Relaxed structures from a DFT study of these cases:
- an O vacancy near the interface of amorphous SiO2 on amorphous InGaZnO4 (model 2)
- an O vacancy with added 2 F near the interface of amorphous SiO2 on amorphous InGaZnO4 (model 2)

They can include metastable forms and reference structures, such as a clean host or a free molecule. Learned potentials proposed many of the starting structures, and made any amorphous part.

A periodic cell (F2Ga20In20O149Si35Zn20), relaxed in r2SCAN:
246
Lattice="11 0 0 0 11 0 0 0 26.7144" pbc="T T T"
In 8.405 5.784 0.073
In 10.994 9.047 0.053
Zn 9.025 1.168 0.227
O 6.985 1.453 0.159
O 3.529 9.056 0.156
O 7.247 3.956 0.528
Zn 10.732 3.522 0.609
O 6.716 6.908 0.73
O 6.804 9.486 0.891
Zn 5.896 0.169 0.978
O 9.747 10.557 0.982
Ga 2.546 10.528 1.106
Zn 2.659 7.57 1.233
O 9.736 7.823 1.281
Zn 2.36 2.557 1.719
O 3.961 6.247 1.668
O 4.228 0.065 1.79
O 9.54 2.417 1.777
O 1.435 9.187 1.805
O 1.026 4.085 2.007
O 9.087 5.339 2.073
O 1.626 0.859 2.156
Zn 10.717 6.572 2.331
In 8.496 9.244 2.254
Zn 10.566 0.741 2.441
In 7.898 3.45 2.574
In 5.722 6.675 2.572
O 1.495 6.848 2.933
O 3.533 3.334 2.964
In 2.845 5.255 3.17
O 6.606 2.023 3.366
O 7.471 7.66 3.437
Ga 4.565 10.283 3.462
O 8.942 10.836 3.526
O 6.758 5.087 3.623
Ga 1.626 8.611 3.627
O 3.534 8.774 3.684
O 6.369 10.21 3.738
In 0.069 3.628 3.79
Ga 8.496 6.005 3.806
Zn 4.821 2.412 4.021
O 0.159 1.657 4.246
Zn 1.92 0.856 4.259
Ga 7.366 0.681 4.417
O 9.148 4.087 4.38
O 4.446 6.277 4.39
O 10.071 6.763 4.392
O 3.862 0.645 4.491
O 0.916 10.039 4.608
Zn 10.082 0.1 5.143
O 1.55 4.671 5.063
Zn 6.893 8.701 5.097
Ga 5.737 5.168 5.311
Ga 3.727 7.741 5.423
O 1.8 7.812 5.523
O 8.627 1.349 5.644
O 4.573 3.673 5.59
O 5.034 9.041 5.935
Ga 2.774 3.657 6.129
In 0.269 6.373 6.072
O 6.654 6.759 6.105
O 8.32 9.588 6.076
O 6.176 0.991 6.235
O 2.364 1.841 6.262
In 9.012 3.257 6.378
O 7.048 4.25 6.384
In 4.309 0.096 6.512
Ga 1.093 9.513 6.454
O 10.99 0.003 6.923
O 3.977 6.699 6.991
O 9.575 5.338 7.058
Zn 6.143 2.72 7.249
Zn 7.855 0.416 7.293
Ga 7.77 5.835 7.28
O 2.694 9.913 7.252
Ga 0.887 1.526 7.375
O 10.864 3.041 7.374
O 10.871 8.354 7.422
Zn 5.563 7.775 7.468
Ga 9.046 8.866 7.566
O 2.803 4.155 7.891
O 8.045 2.307 8.134
O 1.057 6.121 8.145
Ga 2.972 5.999 8.341
O 8.217 7.419 8.339
Zn 10.903 4.58 8.542
O 4.407 0.651 8.584
O 8.369 10.152 8.77
Zn 3.344 2.562 8.877
O 5.372 3.106 8.982
O 7.309 5.205 9.004
O 5.439 8.8 9.007
O 1.663 1.505 9.054
Ga 0.665 7.846 9.199
In 3.537 9.724 9.163
O 2.572 7.747 9.505
O 4.255 5.835 9.72
Ga 8.596 2.74 9.82
Ga 5.723 4.713 9.818
Ga 8.733 6.211 9.821
O 0.531 9.618 10.007
Zn 9.832 10.565 9.995
O 9.942 1.518 10.204
O 9.569 4.398 10.174
O 10.339 7.114 10.223
In 7.008 8.953 10.329
In 5.326 1.345 10.382
Ga 0.701 1.881 10.518
F 1.06 3.736 10.831
O 3.651 2.546 10.88
O 3.482 10.575 11.049
O 7.329 2.182 11.082
Ga 3.743 7.068 11.101
O 7.902 7.143 11.188
O 6.116 10.647 11.327
O 8.752 9.754 11.506
O 6.103 4.817 11.584
O 5.338 7.905 11.8
In 1.573 10.075 11.76
Ga 3.116 3.823 11.96
Zn 10.469 4.655 12.008
O 0.931 1.093 12.123
O 3.113 5.671 12.21
O 2.716 8.229 12.239
In 9.66 7.967 12.27
In 7.723 0.457 12.388
In 4.412 9.645 12.734
Zn 6.678 3.4 12.75
O 10.785 6.305 12.832
In 6.668 6.436 12.787
Zn 1.503 6.99 13.126
O 0.312 9.053 13.322
O 2.034 3.725 13.417
F 4.619 3.688 13.374
O 6.327 1.688 13.531
O 10.128 3.428 13.581
O 7.907 4.756 13.638
O 9.076 0.697 13.839
O 8.156 7.62 13.842
O 2.467 10.437 13.792
In 0.781 2.126 13.922
O 5.548 10.377 14.255
In 3.411 5.1 14.364
O 5.228 6.354 14.392
Si 1.158 9.848 14.503
Si 9.02 4.077 14.613
Si 5.646 0.894 14.786
O 0.2 0.07 15.02
O 2.148 6.57 15.092
O 4.211 1.535 15.222
Si 9.556 10.976 15.166
Si 8.17 8.113 15.384
O 8.986 9.497 15.389
O 8.181 2.994 15.476
O 1.669 2.383 15.708
Si 5.294 7.278 15.738
O 4.024 8.283 15.738
O 9.799 4.949 15.765
O 1.432 8.955 15.813
O 6.62 8.156 15.873
O 6.608 1.016 16.106
Si 3.184 2.361 16.134
Si 2.511 7.8 16.103
O 3.832 3.964 16.194
O 9.224 0.81 16.503
Si 7.954 1.804 16.537
O 8.888 7.207 16.496
O 5.089 6.193 16.938
Si 9.378 5.8 17.086
Si 4.636 4.73 17.439
O 3.182 1.894 17.67
O 2.498 7.478 17.672
O 5.893 3.858 17.873
O 8.207 5.044 17.912
O 7.944 2.382 18.044
O 10.539 6.125 18.169
O 0.751 0.755 18.414
Si 7.376 3.807 18.529
O 3.629 4.836 18.671
Si 2.026 1.742 18.783
O 1.408 3.164 19.246
Si 2.539 7.898 19.233
O 9.868 9.749 19.263
O 2.96 9.435 19.48
Si 10.85 0.033 19.569
Si 10.828 6.514 19.725
O 1.091 7.512 19.815
O 2.89 1.064 19.98
O 7.352 3.863 20.137
O 3.613 7.032 20.055
Si 3.782 5.441 20.172
O 9.911 1.117 20.348
O 9.65 7.395 20.434
O 0.112 5.112 20.509
Si 2.545 10.594 20.545
Si 1.254 3.96 20.65
Si 9.274 8.966 20.605
O 5.245 5.241 20.749
O 0.947 10.507 20.654
O 2.643 4.708 21.043
O 7.681 9.042 20.962
Si 6.486 4.447 21.377
Si 9.386 0.574 21.793
O 0.979 2.825 21.769
O 9.805 9.958 21.837
O 7.763 0.533 21.893
O 3.18 10.475 21.996
O 7.344 5.474 22.248
Si 7.23 10.008 22.219
O 5.869 3.242 22.255
O 5.639 9.877 22.318
O 10.035 1.497 22.946
Si 4.394 10.611 23.028
Si 0.459 2.248 23.176
O 4.868 1.107 23.393
O 9.624 4.989 23.392
O 8.821 7.406 23.359
Si 8.264 5.881 23.51
Si 5.306 2.634 23.62
O 7.83 9.727 23.709
O 1.386 1.21 24.029
O 3.955 3.376 24.186
O 0.478 3.479 24.209
O 0.944 6.009 24.277
Si 8.872 8.67 24.373
O 3.888 9.923 24.389
Si 10.783 4.893 24.487
O 6.461 2.822 24.755
O 3.214 7.357 24.812
O 10.308 9.183 24.827
O 7.557 5.635 24.913
Si 2.052 6.382 25.396
O 5.583 8.324 25.449
Si 4.001 8.664 25.381
Si 1.211 1.272 25.655
Si 3.465 3.533 25.718
O 8.167 8.179 25.781
O 2.75 4.966 25.919
O 10.238 4.908 26.037
O 10.792 1.841 26.191
O 2.385 2.368 26.251
O 1.538 10.813 26.264
Si 6.37 2.912 26.375
Si 6.745 8.254 26.538
O 1.295 7.157 26.596
O 4.764 3.188 26.671

A periodic cell (F2Ga20In20O149Si35Zn20), relaxed in r2SCAN:
246
Lattice="11 0 0 0 11 0 0 0 26.7144" pbc="T T T"
In 10.994 9.026 0.046
O 6.979 1.461 0.145
In 8.412 5.812 0.102
O 3.517 9.054 0.139
Zn 9.013 1.149 0.222
O 7.232 3.969 0.529
Zn 10.703 3.51 0.604
O 6.709 6.927 0.746
O 6.775 9.498 0.903
Zn 5.884 0.194 0.977
O 9.74 10.532 0.975
Ga 2.536 10.521 1.096
Zn 2.656 7.559 1.218
O 9.718 7.779 1.255
Zn 2.324 2.55 1.704
O 3.952 6.239 1.667
O 4.218 0.054 1.787
O 9.511 2.404 1.775
O 1.432 9.173 1.791
O 0.986 4.068 2.009
O 9.063 5.321 2.096
O 1.615 0.845 2.152
In 8.481 9.209 2.231
Zn 10.694 6.549 2.35
Zn 10.557 0.721 2.422
In 7.86 3.44 2.565
In 5.702 6.663 2.59
O 3.522 3.325 2.916
O 1.481 6.835 2.911
In 2.824 5.239 3.16
O 6.573 1.996 3.342
O 7.455 7.645 3.441
Ga 4.544 10.273 3.455
O 8.904 10.809 3.497
O 6.726 5.067 3.647
Ga 1.631 8.585 3.614
O 3.532 8.758 3.699
In 0.01 3.594 3.781
Ga 8.464 5.983 3.829
O 6.337 10.196 3.785
Zn 4.785 2.395 4.008
O 0.106 1.618 4.218
Zn 1.893 0.84 4.263
Ga 7.355 0.666 4.385
O 9.093 4.067 4.391
O 4.412 6.264 4.402
O 10.046 6.744 4.394
O 3.851 0.624 4.502
O 0.908 10.007 4.581
O 1.485 4.67 5.025
Zn 10.027 0.043 5.104
Zn 6.883 8.668 5.112
Ga 5.687 5.127 5.332
O 4.493 3.669 5.518
Ga 3.711 7.714 5.452
O 1.783 7.772 5.514
O 8.582 1.328 5.634
O 5.04 8.996 5.966
Ga 2.708 3.644 6.053
In 0.241 6.348 6.075
O 6.621 6.721 6.1
O 8.307 9.567 6.081
O 2.261 1.84 6.183
O 6.145 1.011 6.345
In 8.931 3.244 6.379
Ga 1.073 9.479 6.424
In 4.33 0.025 6.502
O 6.946 4.196 6.477
O 10.911 10.935 6.859
O 3.97 6.686 7.035
O 9.51 5.335 7.056
O 2.689 9.845 7.205
Zn 7.841 0.396 7.294
Ga 0.762 1.494 7.287
O 10.826 3.062 7.298
Ga 7.704 5.811 7.304
O 10.873 8.315 7.424
Zn 6.162 2.66 7.5
Zn 5.561 7.756 7.514
Ga 9.06 8.861 7.567
O 2.819 4.107 7.823
O 8.069 2.297 8.192
O 1.05 6.075 8.161
O 8.178 7.428 8.313
Ga 2.965 5.928 8.352
Zn 10.821 4.575 8.523
O 4.337 0.618 8.579
Zn 3.259 2.393 8.598
O 8.418 10.165 8.775
O 1.598 1.259 8.874
O 7.2 5.267 9.046
O 5.41 8.806 9.052
In 3.466 9.69 9.148
O 5.317 3.015 9.24
Ga 0.663 7.817 9.205
O 2.568 7.72 9.529
O 4.193 5.755 9.786
Ga 8.673 6.264 9.811
Ga 8.733 2.71 9.86
Ga 5.708 4.681 9.946
O 0.555 9.586 10.024
Zn 9.914 10.673 9.977
O 10.178 1.595 10.099
O 9.53 4.475 10.13
O 10.293 7.153 10.21
In 7.029 9.098 10.3
Ga 1.002 1.903 10.483
In 4.907 1.289 10.557
O 2.91 2.486 10.568
F 0.9 3.813 11.083
Ga 3.728 7.047 11.141
O 3.492 10.575 11.077
O 7.61 2.279 11.234
O 7.867 7.249 11.166
O 6.109 10.751 11.361
O 8.781 9.848 11.485
O 6.087 4.891 11.717
Ga 3.06 3.766 11.801
In 1.56 10.056 11.787
O 5.291 7.912 11.887
Zn 10.326 4.705 12.015
O 0.932 1.054 12.126
F 4.755 2.767 12.136
O 3.16 5.576 12.232
In 9.658 8.038 12.216
O 2.683 8.193 12.262
In 7.75 0.528 12.425
Zn 6.877 3.42 12.696
O 10.736 6.355 12.825
In 6.727 6.511 12.81
In 4.418 9.638 12.817
Zn 1.417 7.06 13.21
O 0.331 9.052 13.368
O 2.501 3.454 13.504
O 10.279 3.474 13.647
O 8.071 4.798 13.622
O 6.495 1.8 13.685
O 8.19 7.695 13.833
O 2.512 10.412 13.822
O 9.159 0.686 13.852
In 0.876 2.109 13.901
In 3.467 5.102 14.312
O 5.602 10.46 14.262
O 5.298 6.244 14.433
Si 1.194 9.844 14.541
Si 9.133 4.101 14.651
Si 5.726 0.963 14.838
O 0.259 0.063 15.078
O 2.162 6.524 15.089
O 4.267 1.594 15.226
Si 9.608 10.995 15.2
Si 8.2 8.147 15.389
O 9.01 9.527 15.446
O 8.268 3.036 15.513
O 1.677 2.402 15.729
Si 5.335 7.236 15.747
O 4.05 8.223 15.671
O 9.883 4.983 15.812
O 6.633 8.155 15.836
O 1.469 8.917 15.825
Si 3.207 2.401 16.12
Si 2.543 7.756 16.097
O 6.651 1.059 16.191
O 3.887 4 16.172
O 9.278 0.84 16.53
O 8.894 7.22 16.494
Si 8.018 1.843 16.571
O 5.142 6.208 16.986
Si 9.411 5.833 17.111
Si 4.678 4.733 17.45
O 3.21 1.949 17.663
O 2.563 7.465 17.669
O 5.936 3.865 17.889
O 8.237 5.084 17.937
O 8.02 2.425 18.078
O 10.568 6.178 18.186
O 0.776 0.778 18.398
Si 7.42 3.836 18.554
O 3.652 4.834 18.666
Si 2.048 1.77 18.768
O 1.421 3.182 19.249
Si 2.583 7.908 19.228
O 9.888 9.77 19.253
O 3.002 9.447 19.463
Si 10.874 0.053 19.551
Si 10.864 6.547 19.742
O 1.134 7.537 19.812
O 2.915 1.08 19.956
O 3.65 7.038 20.053
O 7.392 3.888 20.163
Si 3.805 5.445 20.167
O 9.94 1.139 20.334
O 0.14 5.138 20.517
O 9.693 7.426 20.457
Si 2.572 10.609 20.522
Si 9.301 8.994 20.602
O 0.974 10.515 20.626
Si 1.273 3.977 20.654
O 5.269 5.242 20.737
O 2.666 4.72 21.042
O 7.706 9.059 20.953
Si 6.497 4.452 21.39
Si 9.397 0.601 21.774
O 0.995 2.847 21.776
O 9.827 9.99 21.829
O 7.773 0.552 21.864
O 3.2 10.497 21.977
O 5.865 3.239 22.245
Si 7.244 10.028 22.203
O 7.32 5.483 22.287
O 5.653 9.887 22.301
O 10.03 1.527 22.93
Si 4.408 10.615 23.017
Si 0.458 2.264 23.174
O 4.888 1.104 23.404
O 9.607 5 23.405
O 8.8 7.422 23.37
Si 8.252 5.897 23.537
Si 5.308 2.638 23.616
O 7.843 9.76 23.696
O 1.375 1.215 24.022
O 3.948 3.369 24.176
O 0.465 3.484 24.218
O 0.934 6.01 24.268
Si 8.862 8.691 24.377
O 3.888 9.915 24.366
Si 10.771 4.899 24.495
O 6.464 2.848 24.746
O 3.209 7.354 24.793
O 10.306 9.184 24.825
O 7.559 5.662 24.946
Si 2.049 6.379 25.38
O 5.574 8.319 25.444
Si 3.993 8.662 25.366
Si 1.2 1.269 25.648
Si 3.457 3.529 25.708
O 8.148 8.226 25.788
O 2.746 4.965 25.905
O 10.232 4.915 26.046
O 10.779 1.83 26.189
O 2.372 2.368 26.242
O 1.533 10.811 26.254
Si 6.366 2.925 26.367
Si 6.725 8.266 26.544
O 1.294 7.155 26.58
O 4.756 3.183 26.658

A periodic cell (F2Ga20In20O149Si35Zn20, charge +1, net moment 1 μB), relaxed in r2SCAN:
246
Lattice="11 0 0 0 11 0 0 0 26.7144" pbc="T T T"
In 8.376 5.737 0.04
In 0.024 9.046 0.081
Zn 9.017 1.198 0.231
O 6.981 1.437 0.173
O 3.541 9.066 0.166
O 7.24 3.932 0.535
Zn 10.732 3.529 0.607
O 6.719 6.886 0.735
Zn 5.881 0.134 0.936
O 6.811 9.465 0.903
Ga 2.562 10.531 1.118
O 9.74 10.595 1.052
Zn 2.676 7.57 1.231
O 9.77 7.875 1.332
Zn 2.351 2.566 1.697
O 3.962 6.233 1.664
O 4.242 0.066 1.811
O 9.549 2.416 1.789
O 1.453 9.198 1.82
O 1.02 4.088 2.009
O 9.087 5.349 2.053
O 1.631 0.866 2.181
Zn 10.727 6.558 2.321
In 8.471 9.219 2.284
Zn 10.586 0.747 2.477
In 7.905 3.446 2.576
In 5.723 6.652 2.567
O 1.505 6.852 2.925
O 3.501 3.32 2.981
In 2.841 5.255 3.167
O 6.61 2.047 3.411
O 7.469 7.65 3.44
Ga 4.604 10.274 3.474
O 9.038 10.838 3.517
O 6.772 5.08 3.619
Ga 1.64 8.605 3.632
O 3.556 8.776 3.694
In 0.086 3.616 3.799
Ga 8.508 5.998 3.797
O 6.427 10.225 3.75
Zn 4.803 2.417 4.013
O 0.14 1.625 4.226
Zn 1.935 0.858 4.306
O 9.158 4.067 4.371
O 4.455 6.265 4.386
O 10.085 6.739 4.386
O 3.897 0.628 4.514
Ga 7.295 0.726 4.511
O 0.909 10.029 4.617
O 1.555 4.673 5.056
Zn 6.927 8.673 5.114
Zn 10.042 10.971 5.197
Ga 5.749 5.162 5.305
Ga 3.752 7.734 5.421
O 1.822 7.806 5.516
O 4.589 3.661 5.6
O 8.66 1.304 5.661
O 5.076 9.034 5.929
O 8.463 9.536 5.968
Ga 2.78 3.661 6.121
In 0.279 6.368 6.077
O 6.663 6.755 6.099
O 6.218 0.986 6.248
O 2.33 1.851 6.204
In 9.027 3.264 6.371
O 7.064 4.248 6.368
In 4.353 0.062 6.527
Ga 1.126 9.492 6.458
O 0.009 0 6.906
O 3.99 6.695 6.987
O 9.584 5.336 7.052
O 2.72 9.906 7.247
Zn 6.131 2.755 7.254
Ga 7.784 5.838 7.275
Zn 7.886 0.481 7.374
Ga 0.892 1.535 7.366
O 10.872 3.048 7.362
O 10.9 8.35 7.418
Zn 5.574 7.755 7.485
Ga 9.073 8.86 7.546
O 2.815 4.151 7.88
O 8.048 2.348 8.129
O 1.067 6.112 8.142
Ga 2.979 5.999 8.341
O 8.223 7.429 8.317
O 4.422 0.657 8.573
Zn 10.908 4.578 8.56
O 8.396 10.162 8.713
Zn 3.352 2.571 8.881
O 1.68 1.497 9.031
O 5.377 3.11 8.988
O 7.307 5.22 8.994
O 5.451 8.826 8.991
Ga 0.676 7.846 9.205
In 3.539 9.728 9.175
O 2.58 7.747 9.494
O 4.268 5.845 9.712
Ga 8.604 2.748 9.834
Ga 5.73 4.718 9.825
Ga 8.735 6.214 9.819
O 0.539 9.625 9.993
Zn 9.829 10.558 9.994
O 9.956 1.515 10.149
O 9.568 4.403 10.173
O 10.334 7.125 10.208
In 5.318 1.346 10.399
In 6.973 8.929 10.369
Ga 0.711 1.878 10.498
F 1.054 3.738 10.776
O 3.642 2.548 10.873
O 3.483 10.588 11.05
O 7.335 2.173 11.077
Ga 3.748 7.067 11.105
O 7.899 7.131 11.188
O 6.108 10.648 11.329
O 8.737 9.748 11.479
O 6.103 4.81 11.59
O 5.346 7.912 11.793
In 1.57 10.083 11.757
Ga 3.117 3.829 11.959
Zn 10.492 4.648 12.023
O 0.924 1.099 12.106
O 3.121 5.675 12.206
O 2.72 8.236 12.229
In 9.658 7.968 12.271
In 7.707 0.447 12.401
Zn 6.678 3.401 12.765
O 10.796 6.314 12.812
In 6.671 6.428 12.801
In 4.396 9.644 12.753
Zn 1.509 6.997 13.133
O 0.312 9.059 13.309
O 1.995 3.745 13.384
F 4.592 3.674 13.367
O 6.317 1.69 13.529
O 10.118 3.424 13.576
O 7.902 4.758 13.643
O 9.082 0.687 13.825
O 8.157 7.625 13.834
O 2.465 10.441 13.783
In 0.773 2.125 13.915
O 5.561 10.377 14.246
In 3.392 5.087 14.373
O 5.217 6.345 14.384
Si 1.156 9.851 14.498
Si 9.017 4.076 14.619
Si 5.645 0.892 14.791
O 0.2 0.075 15.011
O 2.141 6.571 15.086
O 4.209 1.523 15.226
Si 9.555 10.975 15.163
Si 8.17 8.112 15.382
O 8.988 9.495 15.383
O 8.176 2.99 15.472
O 1.676 2.397 15.687
Si 5.289 7.272 15.731
O 4.02 8.281 15.722
O 9.801 4.945 15.765
O 1.43 8.954 15.802
O 6.617 8.149 15.858
O 6.611 1.011 16.105
Si 3.183 2.355 16.138
Si 2.509 7.8 16.101
O 3.833 3.956 16.195
O 9.226 0.812 16.496
Si 7.955 1.803 16.54
O 8.887 7.203 16.489
O 5.082 6.19 16.931
Si 9.377 5.799 17.088
Si 4.636 4.727 17.44
O 3.166 1.883 17.67
O 2.499 7.483 17.668
O 5.894 3.856 17.87
O 8.204 5.043 17.908
O 7.947 2.381 18.045
O 10.533 6.127 18.174
O 0.739 0.752 18.427
Si 7.376 3.806 18.528
O 3.629 4.833 18.671
Si 2.018 1.737 18.793
Si 2.536 7.898 19.232
O 1.406 3.161 19.253
O 9.86 9.747 19.284
O 2.955 9.436 19.482
Si 10.843 0.03 19.584
Si 10.827 6.513 19.73
O 1.088 7.513 19.811
O 2.884 1.061 19.989
O 7.353 3.863 20.137
O 3.611 7.032 20.052
Si 3.782 5.442 20.171
O 9.904 1.111 20.37
O 0.114 5.112 20.516
O 9.653 7.389 20.452
Si 9.275 8.959 20.625
Si 2.539 10.589 20.551
Si 1.256 3.961 20.654
O 5.247 5.248 20.75
O 0.942 10.505 20.668
O 2.647 4.707 21.047
O 7.683 9.03 20.989
Si 6.494 4.464 21.372
Si 9.386 0.567 21.815
O 0.981 2.83 21.781
O 7.764 0.523 21.931
O 9.803 9.95 21.865
O 3.174 10.465 22.005
O 7.364 5.503 22.223
Si 7.228 9.997 22.24
O 5.886 3.269 22.273
O 5.637 9.871 22.336
O 10.04 1.492 22.966
Si 4.391 10.615 23.028
Si 0.463 2.245 23.182
O 4.859 1.117 23.377
O 9.625 4.968 23.393
O 8.876 7.397 23.394
Si 8.277 5.88 23.496
Si 5.304 2.638 23.616
O 7.814 9.7 23.737
O 1.388 1.205 24.042
O 3.954 3.378 24.194
O 0.488 3.472 24.227
O 0.939 6.012 24.288
Si 8.876 8.668 24.398
O 3.897 9.939 24.405
Si 10.786 4.886 24.485
O 6.452 2.802 24.766
O 3.212 7.365 24.826
O 7.538 5.623 24.884
O 10.286 9.239 24.886
Si 2.051 6.383 25.401
Si 4.007 8.671 25.384
O 5.588 8.32 25.46
Si 1.204 1.27 25.661
Si 3.46 3.534 25.721
O 8.181 8.145 25.804
O 2.746 4.968 25.93
O 10.232 4.905 26.037
O 10.784 1.834 26.205
O 2.376 2.369 26.266
O 1.528 10.816 26.294
Si 6.355 2.893 26.379
Si 6.751 8.231 26.543
O 1.296 7.161 26.607
O 4.753 3.177 26.684

A periodic cell (F2Ga20In20O149Si35Zn20), relaxed in r2SCAN:
246
Lattice="11 0 0 0 11 0 0 0 26.7144" pbc="T T T"
In 10.991 9.064 0.025
In 8.411 5.873 0.093
O 3.473 9.096 0.051
Zn 9.034 1.201 0.238
O 7.008 1.508 0.163
O 7.24 4.017 0.546
Zn 10.731 3.559 0.6
O 6.645 6.958 0.689
O 6.79 9.534 0.869
Zn 5.911 0.234 0.976
O 9.746 10.572 0.976
Ga 2.547 10.531 1.08
Zn 2.669 7.587 1.192
O 9.714 7.822 1.221
O 3.96 6.272 1.65
Zn 2.367 2.546 1.717
O 4.239 0.05 1.759
O 9.567 2.441 1.795
O 1.454 9.179 1.79
O 1.044 4.077 1.986
O 1.636 0.85 2.14
O 9.104 5.365 2.064
In 8.486 9.268 2.228
Zn 10.724 6.615 2.308
Zn 10.577 0.73 2.448
In 7.914 3.479 2.568
In 5.723 6.694 2.564
O 3.588 3.345 2.892
O 1.501 6.847 2.922
In 2.857 5.25 3.135
O 6.643 2.018 3.329
O 7.49 7.682 3.398
Ga 4.602 10.285 3.437
O 8.973 10.826 3.544
O 6.781 5.107 3.612
Ga 1.683 8.611 3.617
O 3.594 8.766 3.646
O 6.408 10.229 3.717
In 0.065 3.6 3.755
Ga 8.509 6.026 3.804
Zn 4.854 2.414 3.961
O 0.187 1.64 4.231
Zn 1.942 0.83 4.255
O 10.083 6.82 4.349
Ga 7.393 0.703 4.422
O 9.169 4.116 4.379
O 4.481 6.277 4.379
O 3.892 0.649 4.456
O 0.953 10.03 4.607
O 1.606 4.621 4.988
Zn 6.96 8.74 5.071
Zn 10.108 0.124 5.165
Ga 5.775 5.181 5.311
Ga 3.791 7.744 5.421
O 4.626 3.653 5.525
O 1.876 7.819 5.48
O 8.65 1.387 5.646
In 0.346 6.352 5.934
O 5.079 9.062 5.917
O 6.78 6.808 6.038
Ga 2.823 3.594 6.065
O 8.332 9.631 6.135
O 6.197 0.995 6.217
O 2.409 1.781 6.269
In 9.048 3.287 6.408
O 7.068 4.296 6.415
In 4.307 0.123 6.496
Ga 1.123 9.507 6.455
O 0.028 0.006 6.927
O 9.618 5.372 6.999
O 4.153 6.679 6.98
Zn 6.166 2.725 7.215
O 2.74 9.857 7.242
Zn 7.883 0.442 7.307
O 10.94 3.083 7.297
Ga 7.85 5.914 7.27
Ga 0.914 1.537 7.418
Zn 5.706 7.819 7.411
O 10.904 8.371 7.446
Ga 9.097 8.9 7.609
O 2.953 4.094 7.807
O 1.285 6.181 7.833
O 8.068 2.318 8.169
Ga 3.086 5.923 8.246
O 8.258 7.473 8.417
Zn 0.041 4.723 8.452
O 4.481 0.542 8.588
O 8.416 10.185 8.83
Zn 3.3 2.549 8.929
O 5.379 3.05 8.953
O 7.261 5.299 8.971
O 5.498 8.698 9.026
O 1.71 1.333 9.086
Ga 0.66 7.641 9.134
In 3.616 9.625 9.127
O 2.567 7.701 9.557
Ga 5.737 4.673 9.714
F 1.039 3.762 9.836
O 4.167 5.686 9.782
O 10.551 6.303 9.756
Ga 8.557 2.636 9.916
Ga 8.74 6.04 9.902
Zn 9.873 10.591 10.101
O 10.006 1.519 10.209
In 7.101 8.937 10.271
O 0.183 9.123 10.322
In 5.337 1.252 10.364
Ga 0.783 2.006 10.536
O 9.127 4.27 10.607
O 3.686 2.493 10.927
O 3.441 10.415 11.027
O 7.243 2.025 11.11
Ga 3.63 6.977 11.129
O 8.027 7.131 11.241
O 6.077 10.522 11.388
O 5.857 4.686 11.583
O 8.711 9.769 11.589
In 1.556 9.905 11.735
O 5.284 7.755 11.792
Ga 3.989 3.972 11.883
O 0.864 0.858 12.002
F 0.913 3.387 12.108
Zn 10.311 4.648 12.085
O 3.028 5.519 12.301
O 2.685 8.115 12.33
In 9.627 8.087 12.445
In 7.688 0.422 12.451
In 4.441 9.569 12.711
In 6.673 6.437 12.774
O 10.723 6.373 12.751
Zn 6.491 3.381 13.077
Zn 1.425 6.966 13.239
O 0.313 9.041 13.464
O 4.577 3.631 13.596
O 6.377 1.561 13.669
In 0.486 1.977 13.699
O 7.767 4.788 13.713
O 9.262 0.705 13.772
O 9.994 3.458 13.772
O 2.523 10.377 13.797
O 8.12 7.665 13.953
O 5.533 10.254 14.317
In 3.58 5.202 14.391
O 5.303 6.519 14.441
Si 1.233 9.853 14.564
O 2.067 2.922 14.656
Si 8.865 4.111 14.728
Si 5.649 0.751 14.894
O 0.294 0.118 15.099
O 2.192 6.553 15.14
Si 9.624 0.033 15.179
O 4.246 1.408 15.377
O 8.979 9.588 15.429
Si 8.167 8.19 15.488
O 7.949 3.053 15.55
Si 3.136 2.49 15.768
O 9.646 4.991 15.86
Si 5.339 7.331 15.854
O 4.033 8.279 15.924
O 1.47 8.959 15.886
O 6.646 8.228 16.054
O 6.643 0.878 16.204
O 3.868 3.963 16.217
Si 2.514 7.776 16.195
O 9.269 0.96 16.439
Si 7.907 1.813 16.586
O 8.928 7.307 16.597
O 5.149 6.149 16.972
O 2.365 1.996 17.082
Si 9.296 5.858 17.188
Si 4.643 4.699 17.472
O 2.42 7.403 17.75
O 5.859 3.797 17.963
O 8.1 5.113 17.989
O 7.96 2.4 18.09
O 0.427 0.752 18.324
O 10.48 6.099 18.261
Si 1.713 1.753 18.511
Si 7.354 3.809 18.592
O 3.591 4.813 18.665
O 1.234 3.143 19.19
Si 2.482 7.849 19.307
O 9.793 9.697 19.317
O 2.823 1.023 19.452
O 2.937 9.379 19.519
Si 10.715 0.026 19.583
Si 10.779 6.487 19.815
O 1.028 7.506 19.901
O 3.538 6.96 20.127
O 7.361 3.847 20.199
Si 3.734 5.368 20.186
O 9.786 1.096 20.381
Si 2.533 10.709 20.36
O 9.595 7.357 20.52
Si 1.183 3.885 20.632
O 0.076 5.08 20.58
O 0.941 10.625 20.581
Si 9.222 8.93 20.672
O 5.201 5.167 20.754
O 2.602 4.579 21.014
O 7.63 9.016 21.006
Si 6.451 4.412 21.417
O 0.926 2.723 21.726
Si 9.312 0.555 21.839
O 3.246 10.877 21.782
O 7.692 0.513 21.922
O 9.781 9.949 21.869
Si 7.146 9.994 22.237
O 5.846 3.178 22.262
O 7.263 5.463 22.3
O 5.554 9.872 22.273
O 9.975 1.48 22.978
Si 4.329 10.671 22.952
Si 0.413 2.22 23.167
O 9.587 5.011 23.381
O 8.768 7.419 23.352
O 4.915 1.061 23.532
Si 8.224 5.891 23.53
Si 5.314 2.616 23.66
O 7.757 9.726 23.719
O 1.351 1.201 24.024
O 3.95 3.361 24.185
O 0.447 3.487 24.151
O 3.693 9.837 24.173
O 0.932 6.003 24.255
Si 8.824 8.682 24.369
Si 10.758 4.899 24.465
O 6.477 2.88 24.765
O 3.233 7.306 24.791
O 10.262 9.199 24.81
O 7.546 5.659 24.945
Si 3.946 8.686 25.282
Si 2.043 6.366 25.377
O 5.552 8.461 25.387
Si 1.187 1.28 25.651
Si 3.458 3.525 25.717
O 8.121 8.199 25.774
O 2.72 4.947 25.912
O 10.221 4.921 26.015
O 10.778 1.876 26.176
O 2.386 2.349 26.235
O 1.49 10.818 26.26
Si 6.381 2.967 26.387
Si 6.687 8.312 26.509
O 1.292 7.166 26.565
O 4.763 3.201 26.667
